Relaxed structures from a DFT study of interstitial Si at the C core of the basal 30° Shockley partial in SiC (P63mc)

They can include metastable forms and reference structures, such as a clean host or a free molecule. Learned potentials proposed many of the starting structures, and made any amorphous part.

The defect in the dipole's cell (C448Si449, charge +2), relaxed in r2SCAN:
897
Lattice="19.1785 -20.1684 -0.681 18.2296 20.1684 0.7312 0 0 12.3107" pbc="T T T"
Si 20.824 -2.2 0.133
C 15.366 -0.335 0.081
C 17.267 -17.957 0.191
Si 20.831 -17.333 0.193
C 20.887 -15.443 0.248
C 20.899 -5.354 0.242
Si 19.112 -4.732 0.229
C 19.054 -2.835 0.158
C 24.433 -2.8 0.185
Si 15.508 -2.225 0.199
Si 26.21 -2.136 0.197
C 15.55 -15.434 0.284
Si 19.111 -14.81 0.259
C 19.141 -12.914 0.29
C 24.5 -12.925 0.313
Si 15.584 -12.29 0.323
Si 20.925 -12.29 0.29
C 15.591 -10.401 0.322
C 20.933 -10.398 0.302
Si 17.371 -9.775 0.301
Si 22.714 -9.762 0.323
C 17.362 -7.879 0.283
C 22.707 -7.861 0.317
Si 15.586 -7.268 0.3
Si 20.921 -7.245 0.283
C 15.562 -5.377 0.272
Si 13.789 -4.775 0.324
Si 24.475 -4.696 0.278
C 13.742 -2.873 0.292
C 13.805 -12.902 0.363
C 10.257 -10.386 0.424
C 26.287 -10.403 0.384
Si 12.036 -9.775 0.373
C 12.032 -7.882 0.355
Si 10.255 -7.28 0.411
Si 26.285 -7.21 0.391
C 10.253 -5.375 0.419
C 26.281 -5.299 0.358
C 10.279 -0.5 0.388
Si 11.899 0.406 0.365
Si 28.069 -9.765 0.45
C 28.066 -7.855 0.476
Si 8.461 -4.795 0.506
Si 29.894 -4.697 0.543
C 31.671 -5.35 0.596
C 8.46 -2.908 0.565
C 29.938 -2.801 0.603
Si 10.189 -2.358 0.59
Si 4.995 -2.219 0.648
C 3.221 -2.843 0.661
Si 31.751 -2.191 0.689
C 5.092 -0.327 0.736
Si 8.62 0.27 0.704
C 31.877 -0.296 0.836
Si 3.327 0.313 0.768
Si 35.416 0.322 0.836
Si 30.14 0.345 0.909
C 3.426 2.201 0.871
Si 7.032 2.801 0.943
C 8.83 2.127 1.003
C 30.2 2.244 1.024
Si 33.736 2.845 0.96
C 7.085 4.689 0.997
Si 5.296 5.343 0.964
Si 7.109 7.864 1.04
Si 28.479 2.972 1.141
Si 10.694 5.307 1.126
Si 32.016 5.374 1.068
C 10.688 7.213 1.123
C 28.489 4.829 1.162
Si 26.71 5.421 1.24
C 26.708 7.3 1.231
Si 12.472 7.859 1.206
Si 28.487 7.904 1.171
C 12.464 9.755 1.215
Si 24.924 10.398 1.226
C 24.927 12.283 1.22
Si 12.471 12.925 1.247
C 24.998 2.253 1.314
C 12.503 4.707 1.266
C 23.182 4.754 1.321
Si 16.081 5.354 1.328
Si 21.406 5.374 1.342
C 16.051 7.246 1.283
C 21.383 7.265 1.309
Si 17.829 7.878 1.303
Si 23.153 7.897 1.283
C 17.817 9.766 1.291
C 23.148 9.778 1.264
Si 14.248 10.393 1.261
Si 19.595 10.399 1.291
C 14.252 12.291 1.281
C 19.601 12.293 1.298
Si 17.824 12.916 1.307
Si 23.153 12.907 1.267
C 17.85 14.805 1.338
C 23.172 14.794 1.297
Si 16.077 15.439 1.337
Si 21.404 15.431 1.334
Si 25.075 0.353 1.436
C 14.35 2.193 1.433
C 19.706 2.215 1.427
Si 12.547 2.84 1.387
Si 17.924 2.84 1.428
Si 23.225 2.866 1.371
C 17.865 4.725 1.358
C 16.129 17.334 1.399
Si 17.916 17.965 1.415
C 23.343 -0.297 1.525
Si 19.811 0.321 1.531
C 17.999 19.859 1.493
C 18.055 -0.323 1.57
Si 14.52 0.306 1.645
C 19.929 -17.959 1.718
Si 18.162 -17.329 1.737
C 16.399 -2.849 1.733
C 21.732 -2.823 1.694
Si 18.161 -2.212 1.686
Si 23.505 -2.181 1.689
C 18.214 -15.439 1.792
Si 16.444 -14.806 1.822
Si 21.787 -14.812 1.797
C 21.817 -12.915 1.828
Si 18.251 -12.292 1.833
C 18.26 -10.402 1.838
Si 20.04 -9.77 1.837
C 14.7 -7.887 1.847
C 20.032 -7.872 1.824
Si 18.252 -7.257 1.816
C 18.229 -5.366 1.779
C 23.583 -5.334 1.819
Si 16.451 -4.747 1.794
Si 21.787 -4.719 1.775
C 27.206 -2.72 1.815
Si 12.863 -2.25 1.847
C 12.775 -0.359 1.796
C 16.47 -12.912 1.853
Si 12.923 -12.278 1.912
Si 23.604 -12.291 1.85
C 12.927 -10.396 1.903
C 23.609 -10.396 1.868
Si 14.706 -9.779 1.866
Si 25.393 -9.758 1.913
C 25.388 -7.848 1.919
Si 12.923 -7.286 1.888
Si 23.599 -7.23 1.86
C 12.909 -5.398 1.874
Si 27.191 -4.653 1.903
Si 9.363 -9.776 1.97
C 9.362 -7.89 1.954
Si 7.583 -7.283 2.022
Si 28.965 -7.222 2.033
C 7.591 -5.403 2.048
Si 11.136 -4.805 1.975
C 11.122 -2.908 2.028
C 28.974 -5.317 2.05
Si 5.825 -4.755 2.107
Si 29.051 -2.158 2.143
Si 32.578 -4.721 2.159
C 5.857 -2.86 2.17
C 32.629 -2.824 2.226
Si 7.621 -2.251 2.151
Si 2.341 -2.208 2.212
C 7.763 -0.36 2.24
Si 34.427 -2.2 2.265
C 2.421 -0.313 2.286
Si 0.662 0.319 2.312
Si 5.987 0.296 2.295
Si 27.635 0.551 2.348
C 34.517 -0.305 2.363
Si 32.758 0.33 2.401
C 6.113 2.181 2.448
Si 4.331 2.826 2.431
C 29.273 -0.292 2.454
C 32.843 2.22 2.495
C 4.389 4.716 2.487
Si 9.773 2.739 2.629
Si 31.09 2.861 2.565
C 9.791 4.648 2.628
C 31.124 4.752 2.613
Si 7.995 5.315 2.561
C 8.007 7.223 2.584
C 27.619 2.371 2.704
Si 29.369 5.418 2.693
C 29.376 7.297 2.701
Si 9.79 7.855 2.653
C 9.786 9.756 2.679
Si 11.568 10.397 2.745
Si 25.852 2.918 2.824
C 25.826 4.793 2.797
Si 13.404 5.348 2.807
Si 24.054 5.397 2.844
C 13.377 7.239 2.762
C 18.72 7.256 2.849
C 24.042 7.284 2.82
Si 15.157 7.873 2.811
Si 20.494 7.885 2.845
Si 25.817 7.903 2.776
C 15.144 9.761 2.806
C 20.484 9.771 2.828
C 25.815 9.78 2.756
Si 16.925 10.397 2.828
Si 22.259 10.401 2.808
C 11.568 12.301 2.771
C 16.93 12.292 2.841
C 22.265 12.291 2.808
Si 15.15 12.917 2.829
Si 20.491 12.914 2.837
C 11.609 2.132 2.894
C 22.357 2.23 2.929
C 15.195 4.718 2.87
C 20.527 4.736 2.893
Si 18.749 5.364 2.889
C 15.176 14.808 2.861
C 20.514 14.802 2.867
Si 18.743 15.436 2.886
C 18.792 17.33 2.943
C 26.053 -0.246 2.99
Si 22.451 0.336 3.044
C 17.047 2.207 2.979
Si 15.256 2.835 2.959
Si 20.581 2.849 2.952
C 20.702 -0.311 3.09
Si 17.183 0.314 3.101
C 19.056 -2.835 3.237
Si 20.823 -2.199 3.212
C 15.448 -0.338 3.153
C 17.267 -17.956 3.267
Si 20.827 -17.331 3.271
C 20.884 -15.441 3.326
Si 19.109 -14.809 3.336
C 15.575 -5.383 3.348
C 20.899 -5.354 3.321
Si 19.113 -4.732 3.307
C 13.773 -2.881 3.345
C 24.448 -2.786 3.261
Si 15.522 -2.227 3.269
Si 26.238 -2.117 3.28
Si 11.81 0.258 3.334
C 15.551 -15.433 3.361
C 13.805 -12.903 3.44
C 19.14 -12.913 3.367
C 24.498 -12.923 3.391
Si 15.585 -12.292 3.4
Si 20.924 -12.29 3.368
C 15.594 -10.406 3.399
C 20.932 -10.398 3.379
Si 17.372 -9.777 3.379
Si 22.714 -9.763 3.401
C 12.033 -7.899 3.433
C 17.367 -7.883 3.361
C 22.707 -7.863 3.395
Si 15.592 -7.272 3.377
Si 20.922 -7.246 3.362
C 26.282 -5.299 3.434
Si 13.803 -4.776 3.391
Si 24.481 -4.689 3.355
C 10.255 -10.389 3.501
C 26.287 -10.403 3.461
Si 12.037 -9.784 3.451
Si 28.069 -9.765 3.528
Si 10.25 -7.307 3.488
Si 26.285 -7.21 3.468
C 10.244 -5.437 3.497
C 28.066 -7.855 3.553
Si 8.472 -4.801 3.586
Si 29.892 -4.698 3.625
C 8.475 -2.92 3.649
Si 10.229 -2.329 3.623
C 31.671 -5.35 3.674
C 3.208 -2.846 3.738
C 29.934 -2.802 3.693
Si 4.977 -2.22 3.724
Si 31.746 -2.186 3.774
C 5.058 -0.326 3.8
Si 3.308 0.315 3.837
C 31.858 -0.292 3.932
Si 8.581 0.266 3.856
Si 35.417 0.322 3.912
C 3.419 2.203 3.948
Si 30.1 0.353 4.005
Si 7.025 2.808 4.025
Si 33.736 2.846 4.037
Si 5.293 5.347 4.042
C 8.809 2.138 4.089
C 30.203 2.242 4.109
C 7.079 4.696 4.075
Si 32.017 5.373 4.145
Si 7.108 7.864 4.118
C 10.22 -0.509 4.155
Si 28.474 2.928 4.228
C 28.485 4.805 4.244
Si 10.7 5.305 4.198
C 10.691 7.214 4.2
Si 28.485 7.903 4.248
C 12.506 4.691 4.328
Si 26.711 5.414 4.318
C 26.708 7.295 4.308
Si 12.473 7.862 4.284
C 12.464 9.757 4.293
C 23.147 9.776 4.341
Si 14.248 10.394 4.339
Si 24.923 10.395 4.303
C 24.926 12.28 4.297
Si 12.471 12.925 4.325
Si 23.152 12.905 4.344
C 24.997 2.263 4.389
Si 12.548 2.805 4.425
Si 23.225 2.866 4.447
C 17.867 4.727 4.437
C 23.181 4.754 4.399
Si 16.084 5.356 4.407
Si 21.405 5.374 4.42
C 16.053 7.248 4.362
C 21.382 7.265 4.386
Si 17.83 7.879 4.382
Si 23.152 7.895 4.36
C 17.817 9.766 4.369
Si 19.595 10.399 4.369
C 14.252 12.292 4.359
C 19.601 12.292 4.375
Si 17.824 12.916 4.385
C 17.849 14.805 4.415
C 23.168 14.79 4.373
Si 16.077 15.439 4.415
Si 21.4 15.43 4.411
Si 25.114 0.37 4.497
C 14.365 2.19 4.495
C 19.71 2.216 4.508
Si 17.928 2.841 4.507
C 16.129 17.334 4.475
Si 17.915 17.964 4.492
C 23.362 -0.288 4.587
Si 19.816 0.322 4.617
C 17.998 19.859 4.569
C 18.066 -0.321 4.66
Si 14.562 0.299 4.666
C 19.927 -17.959 4.797
Si 18.161 -17.329 4.816
C 16.405 -2.85 4.813
C 21.735 -2.819 4.771
Si 18.165 -2.21 4.766
Si 23.509 -2.173 4.762
C 12.869 -0.377 4.754
C 18.213 -15.439 4.87
Si 16.443 -14.807 4.901
Si 21.784 -14.809 4.875
C 16.469 -12.913 4.932
C 21.816 -12.913 4.906
Si 18.251 -12.292 4.911
Si 23.603 -12.292 4.928
C 18.26 -10.403 4.917
C 23.61 -10.396 4.947
Si 14.71 -9.785 4.944
Si 20.04 -9.77 4.916
C 14.709 -7.899 4.924
C 20.033 -7.873 4.902
Si 18.254 -7.258 4.894
Si 23.599 -7.23 4.937
C 12.934 -5.43 4.943
C 18.232 -5.367 4.859
C 23.584 -5.335 4.893
Si 16.455 -4.746 4.871
Si 21.789 -4.717 4.852
C 27.197 -2.73 4.897
Si 12.89 -2.273 4.881
Si 12.924 -12.279 4.99
C 12.929 -10.4 4.983
Si 25.393 -9.758 4.991
C 9.358 -7.904 5.037
C 25.389 -7.847 4.997
Si 12.935 -7.302 4.96
Si 11.16 -4.859 5.013
Si 27.188 -4.657 4.981
C 11.181 -3.025 5.013
Si 9.361 -9.783 5.05
Si 7.582 -7.287 5.099
Si 28.964 -7.223 5.111
C 7.585 -5.409 5.123
C 28.972 -5.321 5.129
Si 5.819 -4.76 5.181
Si 32.58 -4.722 5.236
C 5.836 -2.871 5.242
Si 7.589 -2.252 5.199
Si 29.022 -2.147 5.222
C 32.635 -2.827 5.302
Si 2.336 -2.208 5.291
Si 34.43 -2.2 5.342
C 7.605 -0.36 5.3
C 2.417 -0.313 5.366
C 34.525 -0.306 5.439
Si 0.659 0.319 5.391
Si 5.911 0.304 5.368
C 29.16 -0.261 5.515
Si 32.771 0.331 5.47
C 6.094 2.187 5.525
Si 4.322 2.834 5.509
C 32.847 2.222 5.572
Si 31.095 2.864 5.64
C 4.385 4.721 5.565
Si 7.998 5.315 5.635
Si 9.794 2.745 5.685
C 9.797 4.652 5.702
C 31.125 4.753 5.69
C 8.008 7.223 5.662
Si 9.791 7.855 5.729
C 27.59 2.374 5.778
Si 29.37 5.42 5.763
C 13.375 7.234 5.837
C 29.376 7.298 5.776
C 9.786 9.757 5.756
C 25.812 9.776 5.834
Si 11.568 10.397 5.823
C 11.568 12.301 5.849
C 10.248 -0.522 5.913
C 11.643 2.154 5.948
Si 25.837 2.929 5.899
C 15.193 4.716 5.947
C 25.821 4.799 5.877
Si 13.4 5.339 5.876
Si 24.05 5.4 5.922
C 18.72 7.256 5.928
C 24.04 7.284 5.898
Si 15.156 7.871 5.889
Si 20.494 7.885 5.924
Si 25.815 7.9 5.853
C 15.143 9.76 5.884
C 20.484 9.77 5.906
Si 16.925 10.396 5.906
Si 22.259 10.4 5.886
C 16.93 12.291 5.919
C 22.265 12.29 5.886
Si 15.151 12.917 5.907
Si 20.49 12.914 5.915
C 15.177 14.807 5.939
C 20.512 14.801 5.945
C 25.947 -0.284 6.046
C 22.361 2.23 6.009
Si 15.251 2.832 6.026
Si 20.583 2.849 6.032
C 20.528 4.736 5.972
Si 18.749 5.363 5.969
Si 18.742 15.436 5.964
C 18.788 17.33 6.021
Si 22.462 0.336 6.117
Si 27.589 0.555 6.14
C 17.043 2.207 6.056
C 15.43 -0.334 6.233
C 20.71 -0.311 6.172
Si 11.88 0.27 6.168
Si 17.172 0.314 6.183
C 17.266 -17.956 6.347
Si 20.825 -17.329 6.349
C 19.058 -2.834 6.318
C 24.432 -2.799 6.341
Si 15.519 -2.224 6.342
Si 20.827 -2.199 6.292
C 15.55 -15.433 6.44
C 20.883 -15.44 6.404
Si 19.109 -14.808 6.414
C 19.139 -12.913 6.446
Si 20.924 -12.289 6.446
C 17.367 -7.883 6.439
Si 20.922 -7.246 6.439
C 15.575 -5.382 6.425
C 20.9 -5.354 6.399
Si 19.114 -4.732 6.386
Si 24.475 -4.695 6.434
C 13.77 -2.878 6.418
Si 26.21 -2.136 6.352
C 13.804 -12.903 6.52
C 24.501 -12.926 6.468
Si 15.585 -12.292 6.48
C 15.594 -10.406 6.48
C 20.932 -10.398 6.458
C 26.287 -10.403 6.539
Si 12.037 -9.785 6.529
Si 17.372 -9.777 6.457
Si 22.714 -9.763 6.479
C 12.034 -7.9 6.509
C 22.707 -7.861 6.473
Si 15.592 -7.272 6.452
Si 26.285 -7.21 6.547
C 26.28 -5.299 6.514
Si 13.802 -4.775 6.457
Si 10.251 -2.337 6.454
C 10.255 -10.391 6.582
Si 28.069 -9.765 6.605
C 28.066 -7.855 6.632
Si 10.249 -7.309 6.563
C 10.244 -5.44 6.56
Si 8.474 -4.797 6.646
Si 29.894 -4.697 6.698
C 8.486 -2.91 6.688
C 31.671 -5.35 6.751
C 3.204 -2.847 6.816
C 29.938 -2.801 6.758
Si 4.969 -2.221 6.796
Si 31.751 -2.191 6.844
Si 8.645 0.244 6.751
C 5.038 -0.328 6.889
Si 3.298 0.316 6.924
C 31.878 -0.296 6.991
Si 35.415 0.322 6.993
C 3.416 2.204 7.027
Si 30.141 0.345 7.065
C 8.845 2.11 7.143
Si 7.038 2.791 7.091
Si 33.736 2.845 7.116
C 7.088 4.685 7.15
Si 5.297 5.341 7.118
C 30.201 2.244 7.18
Si 32.016 5.373 7.225
Si 7.109 7.864 7.194
Si 28.479 2.972 7.297
C 28.489 4.829 7.318
Si 10.697 5.308 7.273
C 10.69 7.215 7.278
Si 28.486 7.901 7.327
C 12.502 4.697 7.406
Si 26.709 5.42 7.395
C 16.051 7.245 7.44
C 26.707 7.298 7.386
Si 12.472 7.859 7.361
Si 23.152 7.895 7.439
C 12.464 9.755 7.371
C 17.816 9.765 7.447
C 23.147 9.776 7.42
Si 14.248 10.393 7.417
Si 19.595 10.399 7.447
Si 24.923 10.394 7.381
C 14.252 12.292 7.437
C 24.924 12.277 7.375
Si 12.471 12.925 7.403
Si 23.151 12.903 7.422
C 24.998 2.253 7.471
Si 12.544 2.818 7.48
Si 23.225 2.866 7.528
C 17.864 4.725 7.516
C 23.182 4.754 7.478
Si 16.08 5.352 7.485
Si 21.406 5.373 7.499
C 21.383 7.265 7.465
Si 17.828 7.878 7.46
C 19.601 12.292 7.454
Si 17.824 12.916 7.463
C 17.849 14.805 7.494
C 23.166 14.788 7.451
Si 16.076 15.439 7.493
Si 21.398 15.428 7.489
Si 25.076 0.353 7.593
C 14.349 2.192 7.57
C 19.705 2.215 7.586
Si 17.922 2.839 7.584
C 16.128 17.334 7.555
Si 17.914 17.964 7.572
C 18.052 -0.322 7.742
C 23.344 -0.297 7.684
Si 14.501 0.305 7.723
Si 19.81 0.322 7.697
C 17.997 19.859 7.651
Si 18.162 -2.211 7.845
Si 23.505 -2.181 7.846
C 12.749 -0.363 7.77
C 19.927 -17.959 7.875
Si 18.162 -17.328 7.894
C 18.213 -15.439 7.948
C 18.229 -5.366 7.937
Si 16.451 -4.745 7.946
Si 21.787 -4.719 7.931
C 16.399 -2.847 7.89
C 21.732 -2.823 7.853
Si 12.861 -2.252 7.921
Si 16.444 -14.806 7.979
Si 21.787 -14.812 7.952
C 16.47 -12.912 8.01
C 21.818 -12.915 7.983
Si 18.251 -12.292 7.99
Si 23.605 -12.293 8.005
C 18.26 -10.402 7.996
C 23.61 -10.397 8.024
Si 14.706 -9.78 8.021
Si 20.04 -9.769 7.994
C 14.702 -7.888 8.001
C 20.032 -7.872 7.98
Si 12.925 -7.289 8.032
Si 18.252 -7.257 7.972
Si 23.599 -7.23 8.016
C 12.915 -5.403 8.013
C 23.583 -5.334 7.975
C 11.128 -2.932 8
C 27.206 -2.72 7.971
Si 12.923 -12.278 8.069
C 12.927 -10.396 8.062
Si 9.363 -9.777 8.131
Si 25.393 -9.758 8.068
C 9.362 -7.892 8.119
C 25.388 -7.848 8.075
Si 11.141 -4.82 8.053
Si 27.191 -4.653 8.058
Si 7.581 -7.285 8.173
Si 28.965 -7.222 8.189
C 7.587 -5.407 8.191
C 28.975 -5.317 8.206
Si 7.602 -2.252 8.239
Si 5.82 -4.758 8.253
Si 32.579 -4.721 8.314
C 5.846 -2.865 8.307
Si 29.051 -2.158 8.299
C 7.721 -0.362 8.313
C 32.629 -2.824 8.382
Si 2.339 -2.208 8.371
Si 34.427 -2.2 8.421
Si 5.966 0.295 8.412
C 2.416 -0.314 8.451
C 34.517 -0.305 8.521
Si 0.66 0.32 8.473
Si 27.636 0.551 8.503
C 29.273 -0.292 8.609
Si 32.759 0.33 8.557
C 6.113 2.178 8.596
Si 4.331 2.827 8.583
C 4.39 4.716 8.641
C 32.843 2.22 8.651
Si 31.09 2.861 8.721
Si 7.995 5.316 8.711
C 8.007 7.222 8.739
Si 9.772 2.749 8.754
C 9.791 4.652 8.777
C 31.124 4.752 8.77
Si 29.369 5.418 8.849
Si 9.79 7.854 8.807
C 9.786 9.756 8.834
C 27.619 2.371 8.86
C 13.374 7.231 8.917
C 29.375 7.298 8.858
Si 25.817 7.902 8.931
C 25.814 9.78 8.913
Si 11.568 10.396 8.9
C 11.568 12.301 8.927
C 11.62 2.178 9.019
Si 25.852 2.918 8.98
C 15.187 4.709 9.027
C 20.526 4.736 9.05
C 25.827 4.793 8.953
Si 13.396 5.335 8.956
Si 18.748 5.363 9.046
Si 24.055 5.397 9
C 18.72 7.255 9.006
C 24.042 7.283 8.976
Si 15.154 7.87 8.967
Si 20.493 7.885 9.001
C 15.142 9.759 8.962
C 20.484 9.771 8.984
Si 16.924 10.396 8.984
Si 22.259 10.401 8.964
C 16.93 12.291 8.997
C 22.265 12.29 8.965
Si 15.15 12.917 8.985
Si 20.49 12.914 8.993
C 15.176 14.808 9.017
C 20.513 14.801 9.025
Si 18.743 15.436 9.042
C 26.055 -0.246 9.145
C 17.03 2.203 9.135
C 22.355 2.23 9.086
Si 15.239 2.825 9.104
Si 20.579 2.849 9.109
C 18.791 17.33 9.101
Si 11.802 0.34 9.157
Si 22.449 0.336 9.203
C 15.365 -0.337 9.307
C 20.699 -0.312 9.251
Si 17.142 0.313 9.258
C 17.267 -17.956 9.424
Si 20.831 -17.333 9.426
C 19.052 -2.835 9.397
C 24.449 -2.787 9.417
Si 10.157 -2.408 9.441
Si 15.51 -2.225 9.411
Si 20.821 -2.2 9.371
Si 26.238 -2.117 9.436
C 15.551 -15.433 9.517
C 20.886 -15.443 9.481
Si 19.111 -14.81 9.492
C 19.141 -12.914 9.523
C 24.5 -12.926 9.546
Si 20.925 -12.29 9.524
C 20.932 -10.399 9.535
Si 17.371 -9.775 9.535
C 17.362 -7.879 9.517
Si 15.586 -7.267 9.53
Si 20.921 -7.246 9.518
C 15.563 -5.376 9.502
C 20.898 -5.354 9.477
Si 13.791 -4.774 9.527
Si 19.111 -4.732 9.464
Si 24.481 -4.689 9.511
C 13.746 -2.867 9.473
C 10.215 -0.527 9.533
C 13.805 -12.902 9.597
Si 15.585 -12.29 9.557
C 15.592 -10.401 9.557
C 26.287 -10.403 9.617
Si 12.036 -9.775 9.607
Si 22.714 -9.763 9.556
C 12.032 -7.883 9.588
C 22.706 -7.863 9.551
Si 10.253 -7.284 9.641
Si 26.285 -7.21 9.623
C 10.249 -5.381 9.639
C 26.283 -5.299 9.589
C 10.256 -10.385 9.66
Si 28.07 -9.765 9.683
C 28.067 -7.855 9.709
Si 8.452 -4.805 9.723
C 31.671 -5.35 9.829
Si 29.892 -4.699 9.781
C 8.447 -2.925 9.761
C 29.934 -2.803 9.848
C 3.218 -2.844 9.893
Si 4.991 -2.22 9.873
Si 31.746 -2.186 9.929
Si 8.574 0.269 9.884
C 5.085 -0.327 9.953
Si 3.323 0.313 9.995
C 31.858 -0.292 10.088
Si 35.418 0.322 10.07
C 3.426 2.201 10.103
Si 30.1 0.353 10.16
C 8.834 2.122 10.224
Si 7.032 2.801 10.171
Si 33.736 2.846 10.193
C 7.086 4.689 10.228
Si 5.296 5.343 10.196
C 30.203 2.242 10.264
Si 32.017 5.374 10.302
Si 7.109 7.864 10.272
Si 28.474 2.929 10.384
C 28.485 4.805 10.4
Si 10.694 5.303 10.352
C 10.689 7.211 10.356
Si 12.471 7.858 10.438
Si 28.486 7.906 10.405
C 12.463 9.754 10.449
C 24.997 2.263 10.545
C 12.498 4.685 10.489
Si 26.712 5.415 10.474
C 16.051 7.244 10.517
C 21.383 7.266 10.542
C 26.709 7.298 10.464
Si 17.828 7.878 10.537
Si 23.153 7.897 10.516
C 17.816 9.765 10.525
C 23.148 9.778 10.497
Si 14.247 10.392 10.494
Si 19.594 10.399 10.525
Si 24.924 10.398 10.459
C 14.251 12.291 10.514
C 19.601 12.292 10.532
C 24.927 12.284 10.454
Si 12.47 12.925 10.48
Si 17.824 12.916 10.541
Si 23.153 12.906 10.5
C 23.172 14.793 10.528
Si 12.537 2.805 10.586
Si 23.225 2.867 10.602
C 17.863 4.724 10.593
C 23.181 4.755 10.554
Si 16.078 5.351 10.562
Si 21.406 5.374 10.575
C 17.85 14.805 10.572
Si 16.077 15.439 10.571
Si 21.403 15.431 10.566
C 16.13 17.334 10.632
Si 17.916 17.964 10.65
C 23.363 -0.288 10.742
Si 25.115 0.37 10.653
C 14.334 2.177 10.657
C 19.7 2.214 10.663
Si 17.917 2.838 10.662
C 17.999 19.859 10.73
C 18.036 -0.323 10.812
Si 14.484 0.302 10.833
Si 19.8 0.32 10.77
C 21.736 -2.82 10.926
Si 18.152 -2.212 10.921
Si 23.51 -2.174 10.917
C 12.681 -0.371 10.948
C 19.931 -17.96 10.952
Si 18.163 -17.33 10.971
C 18.214 -15.44 11.026
Si 21.787 -14.813 11.03
Si 18.25 -7.256 11.05
C 18.223 -5.364 11.014
C 23.584 -5.335 11.049
Si 16.443 -4.744 11.027
Si 21.789 -4.717 11.007
C 16.381 -2.844 10.968
Si 12.95 -2.327 11.037
Si 16.444 -14.806 11.056
C 16.47 -12.912 11.087
C 21.818 -12.915 11.061
Si 12.924 -12.275 11.145
Si 18.252 -12.292 11.067
Si 23.604 -12.293 11.083
C 12.926 -10.391 11.138
C 18.26 -10.402 11.072
C 23.61 -10.397 11.102
Si 14.703 -9.774 11.099
Si 20.04 -9.769 11.071
Si 25.393 -9.758 11.146
C 14.694 -7.877 11.079
C 20.03 -7.872 11.058
Si 12.917 -7.274 11.115
Si 23.599 -7.23 11.092
C 12.899 -5.366 11.099
Si 27.189 -4.657 11.137
C 11.096 -2.825 11.148
C 27.197 -2.731 11.052
Si 10.902 -0.925 11.092
Si 9.365 -9.77 11.207
C 9.366 -7.879 11.193
C 25.389 -7.847 11.152
Si 11.121 -4.795 11.168
Si 7.582 -7.281 11.255
Si 28.964 -7.223 11.266
C 7.591 -5.399 11.279
C 28.972 -5.321 11.284
Si 5.822 -4.755 11.336
Si 32.58 -4.722 11.391
C 5.862 -2.862 11.394
Si 2.347 -2.208 11.447
Si 7.619 -2.245 11.351
Si 29.022 -2.147 11.378
C 7.716 -0.354 11.441
C 32.634 -2.827 11.458
Si 34.429 -2.2 11.497
C 2.434 -0.313 11.525
Si 0.668 0.318 11.548
Si 5.969 0.297 11.513
C 34.524 -0.306 11.595
Si 32.771 0.331 11.625
C 29.16 -0.261 11.67
C 6.113 2.181 11.677
C 32.846 2.222 11.728
Si 4.332 2.828 11.662
C 4.39 4.716 11.72
Si 31.094 2.864 11.795
C 31.125 4.754 11.846
Si 7.995 5.315 11.791
C 8.007 7.221 11.817
C 27.59 2.374 11.933
Si 9.776 2.747 11.853
C 9.793 4.649 11.858
Si 29.371 5.421 11.918
C 29.377 7.3 11.932
Si 9.79 7.854 11.885
C 9.786 9.755 11.912
C 25.821 4.8 12.032
Si 13.396 5.337 12.035
C 13.373 7.231 11.993
Si 15.155 7.87 12.043
Si 25.818 7.905 12.008
C 15.142 9.759 12.039
C 25.816 9.784 11.99
Si 11.568 10.396 11.978
Si 22.26 10.402 12.041
C 11.568 12.3 12.004
C 22.266 12.292 12.042
C 11.638 2.182 12.147
Si 25.837 2.93 12.054
C 15.187 4.71 12.102
C 20.528 4.736 12.125
Si 18.749 5.363 12.122
Si 24.052 5.402 12.077
C 18.721 7.255 12.082
C 24.042 7.287 12.053
Si 20.494 7.885 12.078
C 20.485 9.771 12.062
Si 16.924 10.396 12.061
C 16.93 12.291 12.074
Si 15.15 12.917 12.063
Si 20.491 12.915 12.071
C 15.177 14.807 12.094
C 20.515 14.803 12.101
Si 18.745 15.437 12.119
C 25.947 -0.284 12.201
C 17.03 2.204 12.213
C 22.359 2.23 12.162
Si 15.239 2.827 12.192
Si 20.581 2.848 12.185
C 18.795 17.331 12.177
C 20.707 -0.312 12.32
Si 17.143 0.312 12.335
Si 22.461 0.336 12.268
Si 27.589 0.555 12.295
